Relaxed structures from a DFT study of these cases:
- an O vacancy with added 2 F near the interface of monoclinic HfO2(001) on amorphous SiO2
- an O vacancy near the interface of monoclinic HfO2(001) on amorphous SiO2

They can include metastable forms and reference structures, such as a clean host or a free molecule. Learned potentials proposed many of the starting structures, and made any amorphous part.

A periodic cell (FHf50O178Si39, net moment 1 μB), relaxed in r2SCAN:
268
Lattice="11.4649 0 0 0.1224 11.5557 0 0 0 26.6217" pbc="T T T"
O 10.497 1.839 0.119
O 0.537 4.07 0.066
O 2.875 8.629 0.073
O 7.943 8.839 0.124
O 3.45 11.309 0.092
O 6.144 4.16 0.313
O 1.208 6.689 0.276
O 2.781 2.284 0.514
O 9.635 5.285 0.538
O 0.587 9.274 0.518
O 7.463 0.251 0.633
O 5.483 7.006 0.737
Hf 5.69 11.408 0.679
Hf 3.573 6.771 0.937
Hf 9.994 9.007 0.995
Hf 0.784 2.221 1.233
Hf 7.751 4.487 1.255
Hf 9.133 0.785 1.418
Hf 4.717 3.186 1.391
Hf 2.404 10.082 1.545
Hf 0.123 5.558 1.611
Hf 6.822 7.99 1.688
O 1.184 0.296 1.775
O 8.305 2.684 1.821
O 3.607 4.903 1.763
O 5.837 9.725 1.88
O 10.622 7.339 2.015
O 5.465 1.438 2.365
O 10.127 10.68 2.418
O 7.742 6.161 2.476
O 0.904 3.755 2.561
O 3.28 8.335 2.56
O 8.609 8.665 2.734
O 10.812 1.734 2.752
O 6.287 4.015 2.835
O 3.84 10.955 2.79
O 1.643 6.247 2.875
O 3.534 2.846 3.231
O 8.14 0.556 3.297
O 10.31 5.103 3.252
O 1.244 9.725 3.275
O 5.875 7.575 3.497
Hf 7.139 2.29 3.697
Hf 2.615 4.613 3.717
Hf 9.487 6.964 3.724
Hf 0.335 11.546 3.663
Hf 4.826 9.347 3.752
Hf 3.967 1.048 4.032
Hf 1.765 7.923 4.138
Hf 8.662 10.298 4.109
Hf 10.852 3.342 4.171
Hf 6.311 5.684 4.184
O 1.93 0.788 4.414
O 8.847 3.033 4.521
O 4.315 5.384 4.492
O 6.644 10.033 4.456
O 11.218 7.557 4.576
O 5.859 1.312 5.041
O 1.303 3.635 5.116
O 8.214 5.926 5.13
O 10.544 10.548 5.059
O 3.642 8.247 5.163
O 11.145 1.466 5.349
O 6.593 3.78 5.4
O 2.062 6.077 5.445
O 8.938 8.386 5.379
O 4.365 10.724 5.355
O 3.589 2.049 5.909
O 1.356 8.971 5.93
O 8.273 11.291 5.943
O 10.492 4.377 5.978
O 5.951 6.587 6.064
Hf 1.586 1.739 6.296
Hf 10.842 8.624 6.348
Hf 6.27 10.96 6.304
Hf 8.471 4.057 6.363
Hf 3.923 6.354 6.395
Hf 9.897 0.42 6.722
Hf 5.309 2.748 6.726
Hf 3.1 9.652 6.75
Hf 0.767 5.063 6.802
Hf 7.693 7.346 6.797
O 2.131 11.446 7.046
O 8.959 2.238 7.141
O 6.694 9.115 7.096
O 4.362 4.533 7.158
O 11.308 6.858 7.241
O 6.205 1.049 7.667
O 1.646 3.354 7.727
O 10.875 10.279 7.656
O 8.57 5.653 7.787
O 3.998 7.957 7.777
O 4.773 10.524 7.942
O 0.095 1.296 7.957
O 7.007 3.629 8.013
O 9.341 8.2 8.028
O 2.442 5.917 8.068
O 8.832 0.098 8.537
O 4.266 2.429 8.548
O 2.004 9.301 8.519
O 11.148 4.715 8.642
O 6.662 7.039 8.702
Hf 7.906 1.88 8.92
Hf 1.086 11.119 8.884
Hf 3.314 4.207 8.997
Hf 5.66 8.812 8.952
Hf 10.225 6.524 9.07
Hf 4.7 0.602 9.295
Hf 0.153 2.898 9.386
Hf 9.377 9.835 9.359
Hf 7.086 5.208 9.456
Hf 2.495 7.559 9.466
O 2.703 0.256 9.677
O 7.38 9.576 9.7
O 9.627 2.46 9.879
O 5.082 4.879 9.888
O 0.524 7.114 9.922
O 11.261 10.13 10.213
O 6.583 0.85 10.266
O 2.014 3.177 10.323
O 8.954 5.412 10.434
O 4.427 7.733 10.405
O 0.452 0.995 10.542
O 5.128 10.239 10.525
O 7.328 3.302 10.56
O 2.822 5.598 10.669
O 9.676 7.953 10.702
O 4.314 1.636 11.084
O 2.113 8.853 11.119
O 8.965 10.954 11.147
O 11.245 3.872 11.282
Hf 2.308 1.218 11.535
O 6.695 6.098 11.525
Hf 9.209 3.636 11.616
Hf 7.047 10.476 11.599
Hf 4.692 5.914 11.663
Hf 0.116 8.274 11.696
Hf 6.12 2.207 11.817
Hf 10.747 11.541 11.834
Hf 3.857 9.47 11.917
Hf 1.544 4.592 12.066
Hf 8.409 7.034 12.314
O 7.479 8.744 12.304
O 3.041 11.157 12.364
O 4.995 3.847 12.559
O 1.455 6.891 12.577
O 11.01 9.85 12.723
O 9.637 1.663 12.793
O 7.204 0.672 12.882
O 2.528 2.89 12.871
O 4.003 7.707 13.015
O 0.716 0.711 13.118
O 7.605 3.075 13.073
O 9.331 4.955 13.116
O 10.474 7.086 13.102
O 5.453 10.487 13.118
O 3.265 5.395 13.323
O 4.754 1.562 13.637
Si 3.977 3.069 13.596
Si 2.7 6.897 13.605
Si 8.251 1.701 13.651
O 0.451 4.8 13.682
Si 10.573 5.636 13.927
Si 5.019 0.018 14.279
O 8.084 7.017 14.299
O 1.621 9.9 14.255
Si 0.866 11.371 14.453
O 10.811 11.148 15.026
O 3.83 3.428 15.126
O 2.267 7.452 15.067
O 3.95 10.989 15.175
O 8.226 1.659 15.274
O 6.156 0.229 15.396
O 8.854 9.34 15.36
O 10.395 5.569 15.534
Si 1.534 8.837 15.492
Si 8.189 7.859 15.645
O 1.563 0.493 15.698
O 11.413 8.669 15.74
Si 10.294 9.855 15.872
Si 6.916 1.366 16.234
O 6.727 7.927 16.313
Si 2.864 11.127 16.349
O 6.022 2.72 16.429
Si 4.613 3.537 16.527
O 2.291 9.63 16.706
O 4.764 5.127 16.761
O 9.095 7.272 16.88
Si 10.25 6.164 17.022
O 10.232 10.268 17.418
O 0.197 6.778 17.54
O 3.63 2.918 17.643
O 4.571 7.693 17.618
O 3.338 0.285 17.658
O 7.256 0.753 17.691
Si 6.081 8.306 17.732
Si 4.198 6.133 17.905
O 6.308 9.892 17.862
O 2.615 5.993 18.097
O 9.841 5.09 18.185
Si 3.095 1.659 18.49
Si 1.219 6.452 18.747
Si 7.081 11.044 18.691
O 1.519 1.806 18.803
Si 10.101 10.587 18.977
O 6.679 7.642 19.104
O 4.973 5.644 19.236
O 10.665 0.459 19.252
O 8.512 10.599 19.326
O 10.709 2.974 19.44
Si 10.581 4.568 19.543
O 0.586 5.247 19.623
Si 0.155 1.676 19.656
O 1.424 7.756 19.666
O 3.951 1.607 19.838
O 10.917 9.505 19.865
O 6.04 11.366 19.874
Si 6.159 6.407 20.017
O 7.399 5.427 20.306
Si 0.837 8.983 20.521
O 2.006 10.133 20.606
Si 4.951 0.741 20.753
O 9.812 4.902 20.93
O 0.707 1.5 21.204
O 5.983 1.732 21.482
O 5.505 6.798 21.455
Si 8.343 5.045 21.564
O 4.102 11.443 21.747
Si 3 10.277 21.9
O 5.247 4.178 21.975
F 3.815 8.928 22.013
O 0.548 8.512 22.053
O 7.793 3.636 22.202
Si 6.298 3.014 22.387
Si 5.048 5.69 22.543
O 8.302 6.237 22.683
O 3.554 5.807 23.085
O 2.026 10.33 23.215
Si 0.826 9.231 23.478
O 6.009 5.816 23.841
O 6.067 2.46 23.901
Si 7.391 6.605 23.994
O 10.927 9.877 24.02
O 7.093 8.159 24.274
O 10.102 0.713 24.355
O 11.236 2.986 24.425
O 1.715 4.675 24.37
Si 3.229 5.167 24.548
O 8.355 10.342 24.489
O 3.539 1.416 24.593
O 1.262 8.179 24.622
O 10.72 5.499 24.775
Si 9.859 10.759 24.83
Si 4.814 2.42 24.901
O 4.148 3.88 24.928
Si 0.341 4.354 25.078
Si 11.089 1.615 25.215
O 8.146 6.013 25.305
Si 7.297 9.407 25.3
O 1.123 1.056 25.668
O 3.467 6.216 25.697
O 5.978 10.226 25.697
Si 9.683 6.201 25.789
Si 2.757 1.078 25.975
O 10.136 7.711 26.023
Si 1.373 8.154 26.224
O 5.226 1.826 26.375
O 9.991 10.765 26.451

A periodic cell (FHf50O178Si39, net moment 1 μB), relaxed in r2SCAN:
268
Lattice="11.4649 0 0 0.1224 11.5557 0 0 0 26.6217" pbc="T T T"
O 0.557 4.063 0.041
O 10.507 1.818 0.097
O 2.896 8.627 0.08
O 7.949 8.798 0.092
O 3.461 11.298 0.082
O 1.197 6.714 0.198
O 6.164 4.145 0.293
O 2.788 2.274 0.5
O 9.655 5.28 0.507
O 0.6 9.291 0.506
O 7.464 0.228 0.613
O 5.473 6.994 0.733
Hf 5.693 11.376 0.667
Hf 3.563 6.76 0.923
Hf 10.005 8.996 0.966
Hf 0.792 2.215 1.216
Hf 7.773 4.472 1.232
Hf 9.135 0.767 1.395
Hf 4.737 3.174 1.381
Hf 2.417 10.078 1.545
Hf 0.144 5.565 1.573
O 3.617 4.885 1.739
Hf 6.831 7.97 1.668
O 1.202 0.296 1.769
O 8.317 2.667 1.796
O 5.86 9.71 1.877
O 10.64 7.335 1.991
O 5.48 1.427 2.358
O 7.756 6.148 2.449
O 10.14 10.67 2.392
O 0.919 3.754 2.537
O 3.296 8.331 2.557
O 10.823 1.729 2.736
O 8.622 8.653 2.713
O 6.302 4.003 2.813
O 1.674 6.253 2.822
O 3.862 10.948 2.776
O 3.55 2.838 3.223
O 10.333 5.099 3.219
O 8.151 0.542 3.278
O 1.256 9.72 3.268
O 5.894 7.563 3.484
Hf 7.149 2.276 3.679
Hf 2.626 4.605 3.693
Hf 9.503 6.955 3.702
Hf 4.842 9.334 3.742
Hf 0.344 11.542 3.651
Hf 3.98 1.038 4.023
Hf 10.866 3.338 4.149
Hf 1.779 7.916 4.123
Hf 8.675 10.286 4.092
Hf 6.323 5.672 4.163
O 1.943 0.773 4.406
O 6.66 10.018 4.447
O 8.86 3.029 4.491
O 4.326 5.377 4.469
O 11.232 7.546 4.559
O 5.871 1.302 5.028
O 10.556 10.538 5.043
O 1.318 3.623 5.098
O 8.225 5.916 5.1
O 3.653 8.236 5.151
O 11.156 1.456 5.338
O 4.378 10.711 5.344
O 6.603 3.768 5.377
O 2.07 6.067 5.415
O 8.955 8.376 5.368
O 3.601 2.03 5.904
O 1.368 8.959 5.919
O 8.286 11.282 5.923
O 10.504 4.369 5.955
O 5.961 6.578 6.044
Hf 1.597 1.724 6.286
Hf 8.483 4.044 6.336
Hf 10.855 8.609 6.341
Hf 6.284 10.951 6.291
Hf 3.932 6.347 6.375
Hf 9.91 0.402 6.708
Hf 5.321 2.741 6.712
Hf 3.11 9.642 6.74
Hf 0.779 5.051 6.785
Hf 7.703 7.338 6.777
O 2.143 11.436 7.045
O 8.963 2.218 7.111
O 4.364 4.521 7.135
O 6.713 9.115 7.093
O 11.321 6.845 7.23
O 10.887 10.264 7.647
O 6.212 1.038 7.65
O 1.661 3.338 7.717
O 8.575 5.646 7.747
O 4.005 7.948 7.759
O 4.781 10.515 7.932
O 0.105 1.278 7.956
O 7.017 3.617 7.981
O 2.447 5.909 8.045
O 9.353 8.183 8.035
O 8.827 0.069 8.52
O 2.012 9.294 8.513
O 4.289 2.428 8.553
O 11.166 4.698 8.618
O 6.666 7.03 8.671
Hf 7.908 1.861 8.89
Hf 5.665 8.801 8.937
Hf 1.094 11.107 8.888
Hf 3.324 4.205 8.981
Hf 10.232 6.502 9.066
Hf 4.7 0.588 9.287
Hf 0.176 2.886 9.375
Hf 7.099 5.201 9.414
Hf 9.381 9.822 9.361
Hf 2.484 7.548 9.457
O 2.705 0.258 9.681
O 7.389 9.53 9.723
O 9.644 2.438 9.829
O 5.088 4.897 9.849
O 0.522 7.091 9.932
O 6.586 0.835 10.246
O 11.263 10.119 10.214
O 2.041 3.17 10.328
O 8.963 5.357 10.353
O 4.423 7.733 10.384
O 7.328 3.281 10.519
O 5.128 10.227 10.511
O 0.469 0.99 10.57
O 2.823 5.602 10.648
O 9.683 7.902 10.742
O 4.317 1.593 11.1
O 2.1 8.825 11.118
O 8.971 10.935 11.145
O 11.261 3.861 11.254
O 6.714 6.118 11.49
Hf 2.318 1.221 11.558
Hf 9.214 3.605 11.551
Hf 4.707 5.931 11.621
Hf 7.05 10.458 11.6
Hf 0.102 8.233 11.735
Hf 6.127 2.198 11.79
Hf 10.764 11.509 11.84
Hf 3.84 9.474 11.899
Hf 1.557 4.588 12.053
Hf 8.386 7.024 12.374
O 7.496 8.759 12.381
O 2.97 11.131 12.363
O 5.016 3.875 12.465
O 1.452 6.874 12.604
O 9.64 1.656 12.732
O 10.997 9.813 12.738
O 7.207 0.662 12.858
O 2.563 2.902 12.909
O 7.613 3.064 13.041
O 9.325 4.953 13.004
O 4.006 7.722 12.998
O 5.422 10.539 13.081
O 0.633 0.651 13.217
O 10.456 7.067 13.221
O 3.288 5.403 13.28
Si 8.267 1.69 13.604
Si 4.034 3.164 13.577
Si 2.72 6.899 13.61
O 4.808 1.646 13.658
O 0.45 4.773 13.662
Si 10.537 5.545 13.916
Si 5.039 0.072 14.254
O 7.975 6.869 14.331
O 1.573 9.846 14.323
Si 0.777 11.291 14.543
O 4.041 3.689 15.074
O 2.326 7.439 15.086
O 3.908 11.135 15.102
O 8.28 1.609 15.221
O 10.756 10.979 15.175
O 6.192 0.178 15.374
O 10.22 5.202 15.47
O 8.982 8.99 15.516
Si 1.63 8.82 15.587
Si 8.156 7.593 15.744
O 1.478 0.439 15.776
O 0.101 8.633 16.063
Si 10.318 9.688 16.076
Si 6.975 1.327 16.184
O 6.095 2.674 16.348
Si 2.894 11.186 16.344
O 6.701 7.846 16.395
Si 4.793 3.621 16.497
O 2.475 9.646 16.718
O 5.209 5.182 16.81
O 8.931 6.774 16.945
Si 10.127 5.693 17.001
O 0.083 6.364 17.367
O 3.709 3.071 17.541
O 3.424 0.415 17.589
O 10.045 10.117 17.602
O 7.3 0.817 17.671
Si 6.211 8.357 17.831
O 4.603 8.105 17.878
O 6.694 9.881 17.904
O 2.541 6.335 18.133
O 9.92 4.574 18.198
Si 3.165 1.813 18.383
O 1.591 1.943 18.674
Si 1.014 6.392 18.666
Si 7.138 11.174 18.741
Si 3.864 6.974 18.757
O 10.931 0.401 19.119
Si 10.066 10.685 19.105
O 4.933 5.798 19.155
O 6.808 7.603 19.163
O 0.806 7.75 19.482
O 8.536 11.005 19.539
Si 10.68 4.32 19.643
O 0.621 5.133 19.602
Si 0.458 1.499 19.746
O 4.015 1.807 19.741
O 5.906 11.402 19.756
O 10.996 2.787 19.999
Si 6.233 6.34 19.992
F 3.454 7.666 20.124
O 7.38 5.25 20.228
O 10.64 9.621 20.173
O 1.805 10.025 20.411
Si 0.597 8.934 20.523
Si 4.826 0.767 20.664
O 9.808 4.835 20.908
O 1.207 0.936 21.088
Si 8.329 4.925 21.514
O 5.611 6.704 21.457
Si 2.198 11.167 21.508
O 3.802 11.482 21.476
O 5.876 1.605 21.552
O 5.256 4.103 21.975
O 7.786 3.509 22.144
O 0.55 8.414 22.059
Si 6.285 2.915 22.381
Si 5.088 5.619 22.541
O 8.265 6.136 22.616
O 1.714 10.579 22.965
O 3.589 5.776 23.062
Si 0.761 9.301 23.396
O 6.097 2.429 23.922
O 6.023 5.762 23.855
Si 7.407 6.559 23.95
O 10.798 9.79 23.952
O 7.124 8.123 24.226
O 10.129 0.679 24.325
O 1.739 4.647 24.337
O 11.257 2.959 24.407
Si 3.25 5.149 24.53
O 8.293 10.369 24.484
O 3.551 1.403 24.582
O 1.363 8.388 24.586
O 10.751 5.485 24.742
Si 9.816 10.738 24.794
Si 4.829 2.401 24.903
O 4.166 3.862 24.922
Si 0.364 4.333 25.05
Si 11.103 1.585 25.196
O 8.186 5.99 25.255
Si 7.283 9.367 25.275
O 1.137 1.032 25.652
O 3.47 6.207 25.675
O 5.955 10.161 25.703
Si 9.714 6.193 25.754
Si 2.769 1.066 25.967
O 10.163 7.704 25.99
Si 1.395 8.199 26.185
O 5.23 1.805 26.375
O 9.98 10.743 26.413

A periodic cell (FHf50O178Si39, net moment 1 μB), relaxed in r2SCAN:
268
Lattice="11.4649 0 0 0.1224 11.5557 0 0 0 26.6217" pbc="T T T"
O 0.552 4.067 0.044
O 10.508 1.807 0.084
O 2.909 8.639 0.108
O 7.956 8.835 0.105
O 3.478 11.313 0.096
O 1.197 6.725 0.209
O 6.161 4.159 0.292
O 2.801 2.289 0.51
O 9.67 5.284 0.531
O 7.486 0.236 0.602
O 0.614 9.298 0.556
Hf 5.705 11.402 0.671
O 5.479 7.005 0.754
Hf 3.569 6.773 0.953
Hf 10.011 9.013 0.97
Hf 0.794 2.227 1.213
Hf 7.769 4.495 1.23
Hf 9.139 0.794 1.396
Hf 4.738 3.187 1.375
Hf 0.149 5.577 1.581
Hf 2.429 10.096 1.563
Hf 6.838 7.993 1.674
O 1.211 0.313 1.776
O 8.32 2.688 1.795
O 3.624 4.892 1.75
O 5.862 9.73 1.881
O 10.642 7.346 1.997
O 5.489 1.444 2.349
O 10.143 10.694 2.381
O 0.928 3.767 2.537
O 7.763 6.167 2.454
O 3.304 8.349 2.577
O 10.826 1.748 2.73
O 8.629 8.672 2.72
O 6.309 4.023 2.814
O 1.689 6.269 2.825
O 3.87 10.965 2.791
O 3.563 2.853 3.229
O 10.344 5.116 3.233
O 8.154 0.562 3.277
O 1.266 9.742 3.286
O 5.905 7.583 3.494
Hf 0.226 0.004 3.652
Hf 7.152 2.297 3.68
Hf 2.633 4.616 3.697
Hf 9.506 6.971 3.706
Hf 4.848 9.35 3.752
Hf 3.984 1.055 4.029
Hf 1.784 7.931 4.133
Hf 8.677 10.306 4.091
Hf 10.87 3.354 4.15
Hf 6.328 5.689 4.168
O 1.946 0.794 4.406
O 8.863 3.041 4.497
O 4.331 5.396 4.472
O 6.665 10.035 4.452
O 11.236 7.561 4.562
O 5.875 1.319 5.029
O 10.556 10.553 5.039
O 1.319 3.638 5.097
O 8.23 5.93 5.109
O 3.66 8.251 5.164
O 11.157 1.47 5.334
O 6.607 3.784 5.38
O 2.073 6.081 5.418
O 8.956 8.39 5.372
O 4.383 10.726 5.353
O 3.602 2.045 5.906
O 1.371 8.968 5.926
O 8.287 11.303 5.922
O 10.505 4.381 5.959
O 5.965 6.591 6.052
Hf 1.598 1.739 6.285
Hf 8.486 4.058 6.342
Hf 10.857 8.621 6.342
Hf 6.288 10.963 6.296
Hf 3.935 6.36 6.38
Hf 9.91 0.419 6.707
Hf 5.324 2.754 6.713
Hf 3.113 9.655 6.746
Hf 0.779 5.066 6.784
Hf 7.706 7.35 6.784
O 2.139 11.447 7.039
O 8.971 2.237 7.125
O 4.369 4.535 7.138
O 6.718 9.127 7.099
O 11.318 6.857 7.233
O 10.884 10.279 7.642
O 6.213 1.051 7.653
O 1.656 3.354 7.707
O 8.577 5.657 7.761
O 4.007 7.957 7.77
O 0.102 1.292 7.949
O 4.784 10.523 7.934
O 7.018 3.63 7.989
O 2.447 5.921 8.045
O 9.353 8.197 8.036
O 8.824 0.082 8.517
O 4.283 2.436 8.541
O 2.008 9.302 8.511
O 11.156 4.71 8.62
O 6.667 7.039 8.683
Hf 7.909 1.874 8.899
Hf 5.666 8.811 8.944
Hf 1.086 11.114 8.879
Hf 3.322 4.213 8.977
Hf 10.229 6.516 9.07
Hf 4.7 0.601 9.283
Hf 0.16 2.897 9.368
Hf 7.097 5.21 9.429
Hf 9.378 9.836 9.358
Hf 2.49 7.558 9.459
O 2.703 0.258 9.667
O 7.391 9.54 9.728
O 9.634 2.438 9.861
O 5.09 4.897 9.863
O 0.524 7.104 9.926
O 11.256 10.129 10.208
O 6.585 0.844 10.251
O 2.02 3.181 10.298
O 8.959 5.376 10.383
O 4.426 7.739 10.397
O 7.325 3.294 10.528
O 5.131 10.235 10.512
O 0.456 0.994 10.55
O 2.825 5.608 10.641
O 9.683 7.917 10.737
O 4.31 1.621 11.073
O 2.103 8.846 11.111
O 8.964 10.964 11.139
O 11.247 3.871 11.256
Hf 2.307 1.214 11.53
O 6.71 6.121 11.519
Hf 9.206 3.626 11.578
Hf 4.703 5.928 11.635
Hf 7.053 10.468 11.603
Hf 0.104 8.257 11.719
Hf 6.12 2.206 11.792
Hf 10.747 11.541 11.839
Hf 3.847 9.472 11.901
Hf 1.542 4.603 12.03
Hf 8.4 7.036 12.381
O 7.515 8.768 12.378
O 3.01 11.146 12.356
O 4.995 3.866 12.492
O 1.452 6.888 12.578
O 10.992 9.84 12.72
O 9.63 1.664 12.798
O 2.521 2.901 12.837
O 7.198 0.682 12.877
O 7.598 3.086 13.043
O 3.995 7.729 13.017
O 9.339 4.952 13.059
O 5.447 10.521 13.08
O 0.683 0.668 13.162
O 10.473 7.082 13.196
O 3.276 5.407 13.279
Si 3.974 3.118 13.543
O 4.753 1.612 13.609
Si 8.238 1.72 13.645
Si 2.702 6.899 13.603
O 0.465 4.79 13.659
Si 10.566 5.578 13.932
Si 5.01 0.06 14.231
O 1.574 9.836 14.287
O 8.05 6.922 14.358
Si 0.819 11.308 14.486
O 3.823 3.539 15.052
O 2.273 7.419 15.082
O 3.912 11.035 15.074
O 10.774 11.055 15.078
O 8.181 1.701 15.271
O 6.117 0.272 15.376
O 10.328 5.32 15.516
O 8.951 9.123 15.504
Si 1.591 8.816 15.563
O 1.519 0.428 15.732
Si 8.226 7.674 15.757
O 11.512 8.686 16.01
Si 10.317 9.799 16.011
Si 6.843 1.44 16.205
Si 2.905 11.137 16.317
O 5.967 2.806 16.362
O 6.777 7.865 16.426
Si 4.566 3.628 16.47
O 2.447 9.614 16.702
O 4.743 5.203 16.765
Si 10.242 5.83 17.045
O 9.062 6.927 16.962
O 0.204 6.477 17.449
O 3.521 3.004 17.522
O 10.11 10.349 17.505
O 3.447 0.354 17.562
O 7.085 0.873 17.697
O 4.581 7.747 17.677
Si 6.094 8.348 17.789
O 6.303 9.941 17.831
Si 4.223 6.184 17.952
O 9.991 4.704 18.227
O 2.651 6.033 18.187
Si 3.064 1.717 18.366
O 1.479 1.687 18.646
Si 1.18 6.386 18.718
Si 6.906 11.166 18.691
Si 9.909 10.647 19.063
O 6.682 7.748 19.193
O 5.042 5.69 19.254
O 10.757 0.317 19.439
O 8.343 10.885 19.394
O 1.154 7.817 19.473
O 3.903 1.792 19.73
Si 10.715 4.388 19.678
O 0.648 5.214 19.7
Si 0.375 1.451 19.811
O 5.788 11.396 19.825
O 11.016 2.826 19.937
O 10.245 9.332 20.005
Si 6.206 6.464 20.06
O 7.458 5.486 20.302
O 2.028 10.119 20.494
Si 4.783 0.859 20.704
Si 1.763 8.543 20.761
O 9.84 4.847 20.96
F 3.166 7.87 21.033
O 1.176 0.992 21.163
O 5.899 1.751 21.44
O 5.577 6.82 21.516
Si 8.367 5.03 21.561
Si 2.228 11.289 21.622
O 3.69 0.129 21.676
O 5.237 4.2 21.968
O 7.772 3.615 22.15
O 0.841 8.389 22.081
Si 6.273 3.016 22.353
Si 5.071 5.702 22.569
O 8.329 6.192 22.714
O 1.706 10.654 23.041
O 3.576 5.833 23.108
Si 0.799 9.322 23.404
O 10.77 9.735 23.84
O 6.064 2.454 23.868
O 6.03 5.788 23.873
Si 7.41 6.585 24.008
O 10.193 0.641 24.292
O 7.113 8.145 24.266
O 11.268 2.951 24.408
O 1.725 4.675 24.35
O 8.304 10.383 24.471
O 3.545 1.415 24.584
Si 3.238 5.168 24.555
O 1.364 8.451 24.638
Si 9.848 10.704 24.747
O 10.719 5.472 24.752
Si 4.824 2.417 24.885
O 4.154 3.875 24.923
Si 0.351 4.334 25.054
Si 11.12 1.57 25.19
O 8.159 6.011 25.334
Si 7.293 9.403 25.286
O 1.152 1.042 25.674
O 3.468 6.208 25.713
O 5.964 10.199 25.703
Si 9.71 6.199 25.78
Si 2.784 1.079 25.979
O 10.166 7.709 25.999
Si 1.404 8.218 26.223
O 5.242 1.821 26.355
O 10.027 10.707 26.364
